Relaxed structures from a DFT study of these cases:
- an O vacancy with added N near the interface of amorphous SiO2 on amorphous InGaZnO4 (model 2)
- an O vacancy near the interface of amorphous SiO2 on amorphous InGaZnO4 (model 2)

They can include metastable forms and reference structures, such as a clean host or a free molecule. Learned potentials proposed many of the starting structures, and made any amorphous part.

A periodic cell (Ga20In20NO149Si35Zn20, charge -1), relaxed in HSE06:
245
Lattice="11 0 0 0 11 0 0 0 26.7144" pbc="T T T"
O 6.937 1.4 0.131
In 8.334 5.688 0.07
In 10.991 9.045 0.1
O 3.521 9.082 0.125
Zn 9.001 1.146 0.219
O 7.213 3.894 0.529
Zn 10.689 3.515 0.635
O 6.716 6.88 0.736
O 6.817 9.449 0.923
Zn 5.882 0.115 0.998
O 9.742 10.559 0.997
Ga 2.534 10.548 1.123
Zn 2.677 7.589 1.241
O 9.768 7.867 1.361
O 9.472 2.396 1.743
O 3.981 6.281 1.709
O 4.22 0.03 1.821
Zn 2.313 2.586 1.757
O 1.456 9.19 1.816
O 0.961 4.078 2.039
O 9.041 5.327 2.062
O 1.623 0.87 2.168
In 8.503 9.246 2.296
Zn 10.706 6.551 2.364
Zn 10.541 0.766 2.451
In 7.886 3.427 2.613
In 5.741 6.667 2.604
O 3.526 3.377 2.947
O 1.507 6.848 2.924
In 2.861 5.287 3.213
O 6.582 2.022 3.393
O 7.471 7.645 3.455
Ga 4.545 10.281 3.505
O 8.907 10.845 3.543
O 6.748 5.079 3.643
Ga 1.622 8.594 3.652
O 3.516 8.778 3.736
Ga 8.493 5.976 3.825
O 6.346 10.211 3.776
In 0.074 3.649 3.856
Zn 4.781 2.42 4.03
O 0.134 1.665 4.221
Zn 1.889 0.844 4.315
O 9.134 4.058 4.38
O 4.435 6.285 4.416
O 10.088 6.69 4.394
O 3.848 0.642 4.533
Ga 7.337 0.692 4.468
O 0.902 10.021 4.616
O 1.534 4.675 5.085
Zn 6.884 8.69 5.124
Zn 10.059 0.113 5.157
Ga 5.716 5.154 5.333
Ga 3.699 7.734 5.467
O 1.767 7.785 5.541
O 4.525 3.687 5.577
O 8.628 1.387 5.663
O 5.027 9.02 5.969
O 6.612 6.734 6.118
O 8.33 9.569 6.077
O 6.183 0.965 6.244
O 2.289 1.859 6.249
Ga 2.743 3.656 6.153
In 0.207 6.352 6.163
In 9.041 3.29 6.446
O 7.017 4.224 6.397
In 4.335 0.051 6.535
Ga 1.078 9.503 6.466
O 10.988 0.004 6.913
O 9.495 5.348 7.018
O 3.947 6.695 7.027
O 2.693 9.887 7.248
Zn 7.888 0.415 7.308
Zn 6.171 2.694 7.294
Ga 7.708 5.804 7.306
Ga 0.857 1.529 7.422
O 10.858 8.342 7.431
O 10.872 3.075 7.489
Zn 5.549 7.744 7.505
Ga 9.026 8.841 7.58
O 2.786 4.14 7.912
O 8.049 2.299 8.137
O 1.042 6.104 8.192
O 8.173 7.402 8.323
Ga 2.95 5.993 8.373
O 4.41 0.617 8.585
O 8.366 10.134 8.762
Zn 3.311 2.514 8.883
Zn 0.196 4.439 8.903
O 5.378 3.069 9.001
O 7.156 5.266 9.048
O 1.647 1.421 9.076
O 5.402 8.763 9.05
Ga 0.644 7.834 9.226
In 3.518 9.718 9.17
O 2.554 7.757 9.536
Ga 8.601 2.706 9.822
O 4.17 5.787 9.787
Ga 8.693 6.187 9.79
Ga 5.636 4.648 9.926
O 0.495 9.589 10.034
Zn 9.806 10.566 10.014
O 9.949 1.504 10.188
O 9.441 4.396 10.173
O 10.273 7.129 10.19
In 5.264 1.355 10.425
In 6.958 8.914 10.37
Ga 0.686 1.979 10.527
O 1.044 3.799 10.712
O 3.669 2.63 10.848
O 7.33 2.114 11.066
Ga 3.732 7.075 11.137
O 3.471 10.565 11.051
O 7.867 7.122 11.17
O 6.061 10.633 11.319
O 8.687 9.742 11.495
Ga 2.677 3.909 11.628
O 5.849 4.701 11.745
In 1.562 10.109 11.739
O 5.329 7.852 11.862
O 0.935 1.103 12.103
Zn 9.978 4.712 12.176
O 2.982 5.672 12.21
In 9.65 7.977 12.228
O 2.718 8.253 12.275
In 7.629 0.401 12.415
Zn 6.988 3.379 12.676
In 4.401 9.625 12.73
In 6.811 6.29 12.805
O 10.777 6.345 12.781
Zn 1.487 6.967 13.102
O 0.28 9.105 13.257
O 2.609 3.418 13.408
N 8.243 4.709 13.354
O 6.212 1.796 13.482
O 10.384 3.331 13.759
O 8.174 7.685 13.827
O 2.425 10.489 13.797
O 8.922 0.593 13.899
In 1.019 2.071 13.91
In 3.527 5.056 14.211
O 5.563 10.441 14.189
O 5.306 6.214 14.402
Si 1.121 9.839 14.461
Si 9.172 4.03 14.62
Si 5.637 0.95 14.745
O 0.167 0.039 15.029
O 2.217 6.455 15.044
O 4.205 1.539 15.239
Si 9.53 10.942 15.201
Si 8.178 8.099 15.381
O 8.21 3.04 15.493
O 9.025 9.453 15.515
O 4.035 8.219 15.599
Si 5.316 7.234 15.69
O 1.428 8.854 15.698
O 1.704 2.432 15.753
O 9.887 4.912 15.824
O 6.608 8.152 15.814
Si 2.531 7.729 16.002
O 6.614 1.064 16.051
Si 3.223 2.409 16.148
O 3.917 3.984 16.148
O 9.215 0.814 16.516
Si 7.963 1.825 16.513
O 8.808 7.122 16.484
O 5.116 6.226 16.948
Si 9.406 5.772 17.098
Si 4.678 4.752 17.413
O 2.547 7.496 17.591
O 3.238 1.964 17.693
O 5.939 3.904 17.865
O 7.921 2.354 18.042
O 8.295 5 17.986
O 10.56 6.187 18.16
O 0.805 0.789 18.409
Si 7.404 3.787 18.542
O 3.665 4.838 18.643
Si 2.076 1.773 18.788
Si 2.594 7.913 19.147
O 9.907 9.788 19.25
O 1.448 3.179 19.276
O 3.005 9.453 19.4
Si 10.902 0.059 19.552
Si 10.881 6.554 19.703
O 1.161 7.528 19.758
O 2.936 1.067 19.971
O 3.675 7.059 19.973
Si 3.824 5.471 20.129
O 7.345 3.818 20.152
O 9.975 1.144 20.339
O 9.734 7.445 20.444
O 0.157 5.152 20.492
Si 2.597 10.583 20.495
Si 9.335 9.006 20.595
O 1.001 10.502 20.617
Si 1.296 4.005 20.657
O 5.277 5.268 20.728
O 2.683 4.767 21.02
O 7.746 9.066 20.958
Si 6.489 4.446 21.372
Si 9.436 0.606 21.777
O 1.026 2.896 21.8
O 9.862 9.998 21.823
O 7.817 0.551 21.885
O 3.246 10.417 21.935
O 7.363 5.463 22.236
Si 7.298 10.025 22.219
O 5.84 3.269 22.261
O 5.709 9.891 22.315
O 10.068 1.542 22.922
Si 4.432 10.595 22.992
Si 0.484 2.29 23.185
O 4.851 1.108 23.341
O 9.627 5.001 23.407
O 8.805 7.403 23.372
Si 8.26 5.877 23.51
Si 5.28 2.629 23.61
O 7.896 9.745 23.707
O 1.389 1.238 24.037
O 3.93 3.357 24.183
O 0.475 3.501 24.234
O 0.939 6.019 24.298
O 3.928 9.904 24.346
Si 8.886 8.655 24.397
Si 10.776 4.91 24.512
O 6.431 2.792 24.748
O 3.223 7.363 24.797
O 7.534 5.618 24.896
O 10.324 9.136 24.867
Si 2.064 6.396 25.398
Si 4.011 8.668 25.371
O 5.589 8.32 25.476
Si 1.198 1.293 25.664
Si 3.449 3.534 25.714
O 8.164 8.17 25.79
O 2.774 4.984 25.905
O 10.21 4.915 26.047
O 10.772 1.846 26.182
O 2.354 2.4 26.255
O 1.539 10.843 26.273
Si 6.336 2.861 26.37
O 1.32 7.167 26.598
Si 6.753 8.231 26.56
O 4.741 3.165 26.658

A periodic cell (Ga20In20NO149Si35Zn20, charge +2, net moment 1 μB), relaxed in HSE06:
245
Lattice="11 0 0 0 11 0 0 0 26.7144" pbc="T T T"
O 4.73 3.171 0.004
In 0.004 9.027 0.03
In 8.375 5.773 0.081
O 3.512 9.069 0.071
Zn 9.012 1.153 0.201
O 6.966 1.46 0.167
Zn 10.718 3.517 0.605
O 7.206 3.962 0.578
O 6.67 6.9 0.715
Zn 5.866 0.13 0.885
O 6.796 9.464 0.893
O 9.749 10.538 0.952
Ga 2.545 10.514 1.074
Zn 2.703 7.575 1.199
O 9.767 7.818 1.278
Zn 2.348 2.549 1.732
O 3.968 6.254 1.73
O 4.232 0.01 1.771
O 9.532 2.399 1.775
O 1.488 9.155 1.803
O 1.006 4.067 2.026
O 1.636 0.833 2.147
O 9.072 5.339 2.067
In 8.511 9.212 2.199
Zn 10.736 6.553 2.313
Zn 10.577 0.721 2.391
In 7.909 3.441 2.569
In 5.74 6.651 2.584
O 1.496 6.821 2.971
O 3.464 3.303 3.058
In 2.84 5.245 3.179
O 6.621 2.021 3.364
O 7.471 7.643 3.419
Ga 4.569 10.248 3.437
O 8.949 10.779 3.491
O 6.769 5.079 3.648
Ga 1.687 8.578 3.614
O 3.578 8.729 3.73
In 0.071 3.57 3.789
Ga 8.507 6.002 3.787
O 6.356 10.185 3.79
Zn 4.83 2.37 4.015
Zn 1.929 0.797 4.222
O 0.164 1.607 4.233
Ga 7.407 0.647 4.323
O 9.163 4.064 4.364
O 10.068 6.746 4.399
O 3.873 0.595 4.489
O 4.434 6.222 4.464
O 0.962 9.974 4.615
Zn 10.09 0.065 5.102
O 1.538 4.627 5.08
Zn 6.901 8.675 5.09
Ga 5.76 5.131 5.316
Ga 3.745 7.671 5.491
O 8.607 1.323 5.592
O 4.616 3.619 5.615
O 1.84 7.756 5.575
In 0.297 6.325 6.02
O 5.034 8.973 6
Ga 2.792 3.578 6.064
O 6.665 6.754 6.115
O 8.32 9.573 6.082
O 2.352 1.78 6.248
O 6.143 0.978 6.288
In 8.978 3.229 6.328
O 7.062 4.254 6.435
Ga 1.138 9.468 6.447
In 4.329 0.014 6.483
O 10.974 10.928 6.891
O 9.571 5.344 7.03
Zn 7.835 0.398 7.218
Zn 6.124 2.707 7.244
O 3.994 6.661 7.157
Ga 0.836 1.484 7.312
O 10.833 3.01 7.285
Ga 7.782 5.85 7.271
O 2.712 9.873 7.299
O 10.928 8.311 7.449
Zn 5.596 7.74 7.509
Ga 9.14 8.888 7.518
O 2.85 4.016 7.846
O 8.066 2.274 8.119
O 1.096 6.074 8.175
O 8.322 7.456 8.34
Zn 10.856 4.546 8.445
Ga 2.957 5.8 8.36
O 4.428 0.595 8.583
Zn 3.289 2.333 8.746
O 8.451 10.179 8.739
O 1.552 1.425 9.001
O 7.067 5.48 9.016
O 5.495 3.072 9.052
O 5.472 8.775 9.059
Ga 0.663 7.777 9.196
In 3.578 9.691 9.176
O 2.572 7.736 9.661
Ga 8.637 2.7 9.785
Ga 8.658 6.243 9.801
Ga 5.689 4.677 9.879
Zn 9.92 10.673 9.94
O 9.447 4.444 9.999
O 3.931 5.435 10.034
O 0.455 9.498 10.047
In 7.163 9.1 10.139
O 10.013 1.583 10.247
O 10.403 6.918 10.273
In 5.324 1.355 10.354
Ga 0.763 2.125 10.474
O 3.57 2.449 10.723
O 1.201 3.914 10.815
O 7.406 2.114 11.115
O 3.427 10.553 11.071
O 7.864 7.274 11.155
Ga 3.049 4.138 11.31
Ga 3.414 7.152 11.26
O 6.117 10.633 11.317
Zn 10.954 5.262 11.398
O 8.789 9.819 11.479
O 6.12 4.801 11.698
In 1.48 10.113 11.735
O 5.095 7.823 11.799
O 1.067 1.182 12.002
O 2.689 5.786 12.312
In 9.593 8.042 12.327
In 7.711 0.399 12.45
O 2.624 8.416 12.494
Zn 6.898 3.348 12.626
In 4.454 9.649 12.641
In 6.505 6.588 12.655
O 10.735 6.416 12.891
O 3.676 3.484 12.988
In 2.431 1.852 13.347
O 0.202 9.262 13.306
Zn 1.382 7.17 13.419
O 6.327 1.788 13.576
O 9.76 3.376 13.59
N 8.518 4.04 13.741
O 8.117 7.296 13.833
O 2.2 10.833 13.935
O 5.378 10.483 14.214
O 8.487 10.986 14.23
In 3.401 5.054 14.252
O 5.263 6.227 14.402
Si 0.956 10.015 14.576
Si 5.58 0.969 14.768
O 1.996 3.129 14.984
O 4.09 1.625 15.088
Si 9.363 3.637 15.197
O 2.197 6.483 15.16
Si 8.172 7.67 15.422
O 10.87 10.912 15.353
Si 9.31 10.458 15.471
O 9.25 8.837 15.605
O 1.499 8.913 15.616
Si 5.313 7.215 15.726
O 4.064 8.231 15.669
O 6.653 8.084 15.797
O 8.646 2.464 15.935
Si 3.167 2.648 15.974
O 10.218 4.604 16.117
Si 2.549 7.798 16.075
O 6.367 1.13 16.174
O 4.09 4.011 16.199
O 8.539 6.455 16.417
Si 7.812 1.376 16.841
O 8.699 0.048 16.852
O 5.161 6.245 17.005
O 2.648 2.001 17.303
Si 9.496 5.513 17.31
Si 4.836 4.75 17.481
O 2.484 7.59 17.652
O 6.17 3.966 17.827
O 8.658 4.497 18.213
O 10.502 6.322 18.246
O 7.714 2 18.313
O 0.522 0.83 18.377
Si 1.811 1.8 18.658
Si 7.46 3.543 18.714
O 3.803 4.707 18.687
O 1.305 3.216 19.233
Si 2.583 7.927 19.234
O 9.849 9.753 19.334
O 3.028 9.444 19.519
Si 10.777 0.068 19.609
O 2.874 1.087 19.641
Si 10.863 6.599 19.826
O 3.668 6.987 19.941
O 1.154 7.551 19.86
Si 3.827 5.41 20.161
O 7.28 3.692 20.282
O 9.855 1.145 20.402
Si 2.581 10.706 20.436
O 0.116 5.162 20.534
O 9.708 7.449 20.57
O 0.987 10.612 20.593
Si 1.232 3.988 20.661
Si 9.284 9.005 20.697
O 5.255 5.239 20.819
O 2.642 4.714 20.988
O 7.694 9.068 21.021
Si 6.434 4.381 21.477
O 0.98 2.855 21.78
Si 9.363 0.612 21.859
O 9.835 10.015 21.893
O 3.258 10.799 21.868
O 7.748 0.551 21.964
O 5.76 3.191 22.315
O 7.33 5.396 22.303
O 5.62 9.901 22.303
Si 7.21 10.027 22.265
O 10.025 1.553 22.98
Si 4.376 10.642 23.002
Si 0.46 2.279 23.195
O 9.623 5.003 23.418
O 8.757 7.396 23.365
Si 8.247 5.862 23.541
O 4.908 1.045 23.59
Si 5.269 2.603 23.709
O 7.813 9.727 23.744
O 1.378 1.229 24.037
O 3.905 3.334 24.235
O 0.484 3.499 24.232
O 3.758 9.798 24.217
O 0.943 6.009 24.293
Si 8.844 8.647 24.387
Si 10.777 4.905 24.512
O 6.435 2.877 24.803
O 3.257 7.272 24.816
O 10.289 9.133 24.828
O 7.545 5.619 24.94
Si 3.982 8.639 25.307
Si 2.059 6.355 25.405
O 5.58 8.389 25.415
Si 1.188 1.27 25.658
Si 3.434 3.512 25.761
O 8.149 8.157 25.797
O 2.722 4.941 25.966
O 10.225 4.921 26.055
O 10.773 1.84 26.186
O 2.359 2.348 26.291
O 1.507 10.808 26.26
Si 6.34 2.921 26.418
Si 6.715 8.244 26.524
O 1.32 7.158 26.595

A periodic cell (Ga20In20NO149Si35Zn20, charge +3), relaxed in HSE06:
245
Lattice="11 0 0 0 11 0 0 0 26.7144" pbc="T T T"
O 3.487 9.048 0.046
In 10.995 8.97 0.01
O 6.951 1.418 0.148
In 8.339 5.744 0.062
Zn 9 1.101 0.177
Zn 10.688 3.482 0.599
O 7.197 3.919 0.564
O 6.626 6.864 0.709
Zn 5.829 0.101 0.864
O 6.745 9.423 0.905
O 9.726 10.479 0.933
Ga 2.526 10.473 1.058
Zn 2.703 7.543 1.173
O 9.757 7.748 1.254
Zn 2.343 2.517 1.699
O 9.519 2.345 1.796
O 3.922 6.217 1.763
O 1.482 9.105 1.802
O 4.207 10.959 1.783
O 0.976 4.017 2.039
O 1.603 0.799 2.132
O 9.02 5.292 2.067
In 8.489 9.13 2.154
Zn 10.703 6.475 2.3
Zn 10.55 0.651 2.365
In 7.87 3.395 2.545
In 5.705 6.604 2.582
O 1.44 6.755 3.015
O 3.445 3.257 3.053
In 2.796 5.188 3.199
O 6.58 1.97 3.353
O 7.421 7.599 3.417
Ga 4.523 10.198 3.452
O 8.938 10.685 3.467
Ga 1.652 8.515 3.605
O 6.721 5.028 3.661
In 0.019 3.46 3.77
Ga 8.451 5.953 3.775
O 3.532 8.678 3.773
O 6.302 10.133 3.837
Zn 4.785 2.314 4.037
Ga 7.414 0.573 4.216
Zn 1.875 0.687 4.169
O 0.134 1.51 4.279
O 9.117 3.974 4.354
O 9.998 6.705 4.39
O 3.798 0.546 4.494
O 4.383 6.162 4.509
O 0.921 9.874 4.644
O 1.473 4.529 5.123
Zn 6.851 8.616 5.107
Zn 10.043 10.962 5.12
Ga 5.716 5.07 5.33
Ga 3.694 7.606 5.531
O 8.512 1.199 5.582
O 1.79 7.654 5.632
O 4.552 3.564 5.658
In 0.232 6.242 5.972
O 4.973 8.908 6.048
Ga 2.735 3.508 6.127
O 6.644 6.698 6.144
O 8.283 9.473 6.121
In 8.89 3.112 6.294
O 6.006 0.938 6.409
O 2.36 1.696 6.396
O 7.009 4.191 6.452
Ga 1.092 9.346 6.486
In 4.205 10.98 6.505
O 10.92 10.81 6.92
O 9.558 5.228 6.968
Zn 7.699 0.282 7.194
O 3.922 6.596 7.238
Ga 0.778 1.365 7.347
Zn 6.012 2.677 7.29
O 10.727 2.853 7.295
Ga 7.787 5.778 7.265
O 2.652 9.784 7.347
Zn 5.563 7.65 7.52
O 10.904 8.203 7.523
Ga 9.129 8.817 7.557
O 2.718 3.959 7.922
O 7.952 2.206 8.105
Zn 10.811 4.421 8.367
Ga 2.871 5.742 8.431
O 0.998 5.977 8.366
O 8.437 7.307 8.375
O 4.296 0.512 8.647
Zn 3.168 2.243 8.8
O 8.379 10.095 8.755
O 6.999 5.438 8.996
O 1.43 1.35 9.077
O 5.255 3.045 9.091
O 5.468 8.66 9.089
In 3.581 9.542 9.187
Ga 0.579 7.629 9.313
Ga 8.489 2.642 9.767
O 2.515 7.661 9.754
O 9.358 4.375 9.942
Ga 5.643 4.646 9.88
Ga 8.57 6.165 9.865
Zn 9.832 10.621 9.959
O 3.859 5.351 10.135
O 0.295 9.343 10.112
In 7.1 9.085 10.213
In 5.25 1.228 10.335
O 9.848 1.535 10.357
Ga 0.63 1.995 10.568
O 10.397 6.781 10.64
O 7.172 2.133 11.016
O 3.447 2.269 10.973
O 1.134 3.758 10.962
O 3.448 10.392 11.102
O 7.836 7.26 11.175
Ga 3.377 7.072 11.349
Ga 2.978 4.096 11.363
Zn 10.67 4.922 11.399
O 6.09 10.586 11.378
O 8.735 9.81 11.501
O 6.278 4.848 11.644
In 1.492 9.966 11.66
O 5.046 7.79 11.875
O 1.026 0.996 12.034
In 7.727 0.526 12.343
In 9.585 8.077 12.321
O 2.58 5.691 12.412
Zn 5.979 3.267 12.568
O 2.591 8.289 12.568
In 6.512 6.616 12.702
In 4.425 9.61 12.807
O 4.023 3.568 12.956
In 2.621 1.732 13.095
O 0.27 9.13 13.3
N 10.048 5.126 13.391
O 6.212 1.685 13.471
O 10.572 6.418 13.554
Zn 1.426 7.062 13.562
O 9.041 0.699 13.808
O 8.095 7.524 13.818
O 2.466 10.665 13.805
O 0.035 4.072 13.914
In 3.443 4.989 14.319
O 5.592 10.387 14.322
O 5.334 6.199 14.432
Si 1.158 9.927 14.48
O 2.228 2.981 14.741
Si 5.7 0.915 14.81
Si 9.811 4.212 14.978
Si 9.569 10.981 15.119
O 4.211 1.444 15.239
O 8.607 3.188 15.218
O 0.188 10.988 15.155
O 2.263 6.395 15.284
O 8.935 9.496 15.284
Si 8.2 8.083 15.363
O 1.578 8.84 15.581
O 4.107 8.186 15.694
Si 5.369 7.181 15.765
Si 3.222 2.53 15.925
O 6.675 8.082 15.885
O 6.697 1.413 15.99
O 4.09 3.934 16.187
Si 2.609 7.748 16.155
O 10.214 4.927 16.327
O 9.199 0.854 16.417
Si 8.141 2.041 16.378
O 9.018 7.144 16.365
O 5.171 6.181 17.007
O 2.487 2.049 17.215
Si 9.489 5.979 17.362
Si 4.761 4.709 17.496
O 2.51 7.634 17.732
O 8.233 2.694 17.835
O 6.035 3.884 17.937
O 8.24 5.289 18.104
O 0.481 0.84 18.38
O 10.56 6.479 18.415
Si 1.759 1.82 18.632
Si 7.515 3.923 18.59
O 3.664 4.756 18.638
O 1.283 3.226 19.256
Si 2.655 7.943 19.327
O 9.849 9.756 19.373
Si 10.762 0.087 19.629
O 2.874 1.099 19.555
O 3.093 9.464 19.585
Si 10.941 6.658 19.987
O 3.758 6.981 19.981
O 1.262 7.568 20.024
Si 3.838 5.386 20.142
O 7.459 3.773 20.181
O 9.826 1.161 20.41
Si 2.596 10.758 20.427
O 0.155 5.182 20.621
O 1.001 10.652 20.59
Si 1.254 3.988 20.692
O 5.3 5.102 20.672
O 9.8 7.5 20.746
Si 9.31 9.035 20.765
O 2.678 4.698 21.009
O 7.714 9.072 21.051
Si 6.515 4.344 21.39
O 1.001 2.845 21.799
Si 9.333 0.649 21.874
O 9.842 10.07 21.938
O 3.272 10.909 21.858
O 7.72 0.559 21.982
O 5.872 3.143 22.252
O 7.309 5.403 22.27
O 5.602 9.885 22.287
Si 7.193 10.028 22.278
O 9.986 1.606 22.986
Si 4.38 10.661 22.986
Si 0.443 2.281 23.2
O 9.583 4.984 23.431
O 8.713 7.384 23.38
Si 8.208 5.849 23.532
O 4.963 1.038 23.587
Si 5.332 2.597 23.655
O 7.785 9.726 23.763
O 1.343 1.207 24.03
O 3.955 3.325 24.178
O 0.472 3.492 24.25
O 3.744 9.812 24.195
O 0.904 6.001 24.288
Si 8.807 8.633 24.397
Si 10.745 4.891 24.516
O 6.477 2.868 24.775
O 3.219 7.276 24.776
O 10.259 9.106 24.83
O 7.494 5.605 24.927
Si 3.953 8.637 25.27
Si 2.048 6.331 25.373
O 5.548 8.368 25.399
Si 1.176 1.246 25.649
Si 3.447 3.485 25.698
O 8.115 8.144 25.813
O 2.737 4.918 25.905
O 10.196 4.9 26.065
O 10.763 1.811 26.2
O 2.361 2.329 26.256
O 1.489 10.784 26.255
Si 6.341 2.885 26.384
Si 6.67 8.213 26.518
O 1.32 7.113 26.589
O 4.731 3.133 26.672

A periodic cell (Ga20In20NO149Si35Zn20, charge +4, net moment 1 μB), relaxed in HSE06:
245
Lattice="11 0 0 0 11 0 0 0 26.7144" pbc="T T T"
In 8.321 5.679 0.017
O 6.95 1.406 0.146
In 0.049 8.951 0.05
O 3.522 9.011 0.128
Zn 8.976 1.17 0.203
Zn 10.694 3.498 0.564
O 7.199 3.888 0.557
O 6.683 6.828 0.742
Zn 5.854 0.061 0.83
O 6.747 9.378 0.918
O 9.68 10.535 1.03
Ga 2.562 10.486 1.065
Zn 2.698 7.526 1.208
O 9.799 7.795 1.29
Zn 2.324 2.574 1.628
O 3.942 6.188 1.744
O 9.538 2.369 1.781
O 1.472 9.153 1.807
O 4.247 10.975 1.774
O 0.968 4.088 1.981
O 9.034 5.302 2.042
O 1.659 0.839 2.123
In 8.441 9.052 2.2
Zn 10.734 6.453 2.258
Zn 10.655 0.73 2.363
In 7.892 3.386 2.55
In 5.715 6.579 2.578
O 1.468 6.805 2.974
O 3.332 3.269 3.08
In 2.803 5.234 3.207
O 9.158 10.63 3.333
O 6.545 2.036 3.389
Ga 4.586 10.184 3.417
O 7.423 7.585 3.452
O 6.749 5.027 3.642
Ga 1.652 8.559 3.608
In 0.071 3.531 3.737
O 3.553 8.696 3.748
Ga 8.49 5.936 3.766
O 6.398 10.158 3.793
Zn 4.736 2.38 3.945
Zn 1.95 0.769 4.182
O 0.193 1.583 4.241
O 9.156 3.983 4.324
O 10.031 6.697 4.38
O 3.888 0.55 4.458
Ga 7.103 0.711 4.521
O 4.412 6.181 4.488
O 0.967 9.944 4.646
Zn 10.148 0.012 5.066
O 1.502 4.583 5.096
Zn 6.884 8.613 5.123
Ga 5.757 5.089 5.307
O 8.608 1.175 5.476
Ga 3.707 7.634 5.503
O 4.598 3.578 5.623
O 1.79 7.7 5.593
In 0.248 6.276 5.993
O 5.019 8.928 6.004
Ga 2.767 3.542 6.078
O 8.327 9.481 6.122
O 6.136 0.884 6.225
O 6.653 6.676 6.166
O 2.407 1.719 6.289
In 9.005 3.107 6.251
O 7.097 4.175 6.364
Ga 1.103 9.384 6.486
In 4.246 10.972 6.454
O 10.973 10.873 6.914
O 9.588 5.21 6.962
Zn 6.085 2.675 7.107
Zn 7.885 0.268 7.207
O 3.914 6.651 7.186
O 10.807 2.847 7.308
Ga 7.796 5.727 7.274
O 2.682 9.81 7.312
Ga 0.899 1.385 7.353
Zn 5.569 7.653 7.509
O 10.916 8.243 7.536
Ga 9.122 8.776 7.577
O 2.722 4.017 7.853
O 8.03 2.144 7.989
O 1.007 6.021 8.319
Zn 10.883 4.43 8.355
Ga 2.882 5.796 8.397
O 8.431 7.258 8.366
O 4.408 0.511 8.524
Zn 3.342 2.398 8.788
O 5.342 3.057 8.84
O 8.378 10.033 8.789
O 7.01 5.358 9.019
O 1.657 1.41 9.052
O 5.464 8.669 9.065
In 3.585 9.588 9.161
Ga 0.593 7.647 9.33
Ga 8.59 2.577 9.659
O 2.523 7.7 9.72
Ga 5.58 4.577 9.849
Ga 8.588 6.107 9.844
O 9.398 4.322 9.886
Zn 9.797 10.547 10.042
In 5.442 1.237 10.131
O 3.83 5.399 10.057
O 9.968 1.478 10.202
O 0.305 9.335 10.182
In 7.065 8.992 10.266
Ga 0.711 1.965 10.488
O 10.393 6.745 10.613
O 7.282 2.014 10.84
O 3.921 2.611 10.879
O 1.134 3.75 10.869
O 3.426 10.456 11.039
O 7.823 7.127 11.189
Ga 3.454 7.094 11.279
O 6.067 10.581 11.327
Ga 2.885 4.115 11.392
Zn 10.645 4.869 11.369
O 8.677 9.732 11.557
O 5.95 4.703 11.696
In 1.528 9.971 11.713
O 5.134 7.806 11.811
O 1.04 1.03 12.011
In 7.63 0.554 12.339
In 9.536 7.979 12.345
O 2.676 5.739 12.387
Zn 5.226 3.104 12.457
O 2.681 8.321 12.525
In 6.455 6.464 12.679
In 4.476 9.666 12.698
O 3.343 3.381 13.187
O 0.275 8.953 13.334
O 6.088 1.768 13.393
N 10.129 5.02 13.354
O 10.62 6.319 13.494
Zn 1.447 7.101 13.482
In 2.002 1.709 13.647
O 8.957 0.75 13.775
O 8.071 7.312 13.828
O 0.128 4.004 13.945
O 2.304 10.607 13.856
O 5.533 10.457 14.274
In 3.359 5.04 14.395
O 5.212 6.186 14.406
Si 1.04 9.825 14.537
Si 5.606 0.995 14.749
Si 9.869 4.18 14.977
O 8.833 9.44 15.074
Si 9.428 10.945 15.058
O 0.051 10.954 15.068
O 4.124 1.507 15.235
O 8.698 3.135 15.24
O 2.152 6.441 15.275
Si 8.129 8.02 15.313
O 1.845 2.723 15.368
Si 5.28 7.193 15.73
O 4.015 8.192 15.682
O 1.459 8.859 15.734
O 6.591 8.089 15.78
O 6.631 1.501 15.902
Si 3.205 2.474 16.169
O 3.987 3.964 16.219
Si 2.533 7.757 16.196
O 10.204 5.027 16.259
O 9.049 0.735 16.404
Si 8.097 2.018 16.357
O 8.949 7.226 16.426
O 5.135 6.198 16.978
Si 9.46 6.01 17.346
Si 4.722 4.741 17.512
O 2.951 1.933 17.616
O 8.18 2.66 17.818
O 2.517 7.59 17.767
O 5.997 3.9 17.915
O 8.222 5.264 18.043
O 10.532 6.476 18.413
O 0.631 0.832 18.468
Si 7.486 3.916 18.556
O 3.654 4.825 18.675
Si 1.904 1.799 18.842
O 1.356 3.241 19.302
Si 2.639 7.957 19.353
O 9.838 9.775 19.372
O 3.048 9.491 19.58
Si 10.793 0.076 19.653
O 2.856 1.122 19.953
Si 10.921 6.665 19.983
O 3.748 7.033 20.045
O 1.237 7.578 20.027
O 7.454 3.802 20.151
Si 3.841 5.438 20.184
O 9.852 1.162 20.418
O 0.156 5.194 20.622
Si 2.545 10.667 20.583
Si 1.275 4.024 20.725
O 5.318 5.16 20.675
O 9.774 7.507 20.737
O 0.949 10.558 20.668
Si 9.294 9.045 20.76
O 2.691 4.744 21.062
O 7.698 9.076 21.059
Si 6.547 4.408 21.369
O 0.999 2.884 21.831
Si 9.33 0.655 21.876
O 7.716 0.566 21.996
O 9.807 10.067 21.956
O 3.163 10.61 22.04
O 7.368 5.483 22.212
O 5.917 3.225 22.261
O 5.61 9.875 22.34
Si 7.199 10.031 22.295
O 9.981 1.613 22.992
Si 4.39 10.635 23.054
Si 0.435 2.289 23.21
O 9.6 4.98 23.41
O 8.816 7.404 23.423
O 4.912 1.098 23.463
Si 8.246 5.881 23.502
Si 5.33 2.632 23.619
O 7.78 9.72 23.789
O 1.335 1.203 24.031
O 3.964 3.365 24.167
O 0.469 3.484 24.284
O 0.909 6.011 24.286
Si 8.828 8.663 24.431
O 3.879 9.913 24.398
Si 10.754 4.897 24.501
O 6.463 2.836 24.771
O 3.189 7.333 24.777
O 7.491 5.609 24.876
O 10.238 9.223 24.922
Si 3.985 8.628 25.342
Si 2.05 6.349 25.371
O 5.556 8.257 25.44
Si 1.179 1.237 25.645
Si 3.449 3.505 25.681
O 8.141 8.119 25.832
O 2.75 4.942 25.901
O 10.195 4.915 26.049
O 10.766 1.782 26.223
O 2.354 2.349 26.238
O 1.508 10.782 26.268
Si 6.325 2.865 26.374
Si 6.698 8.162 26.533
O 1.319 7.111 26.604
O 4.72 3.133 26.672
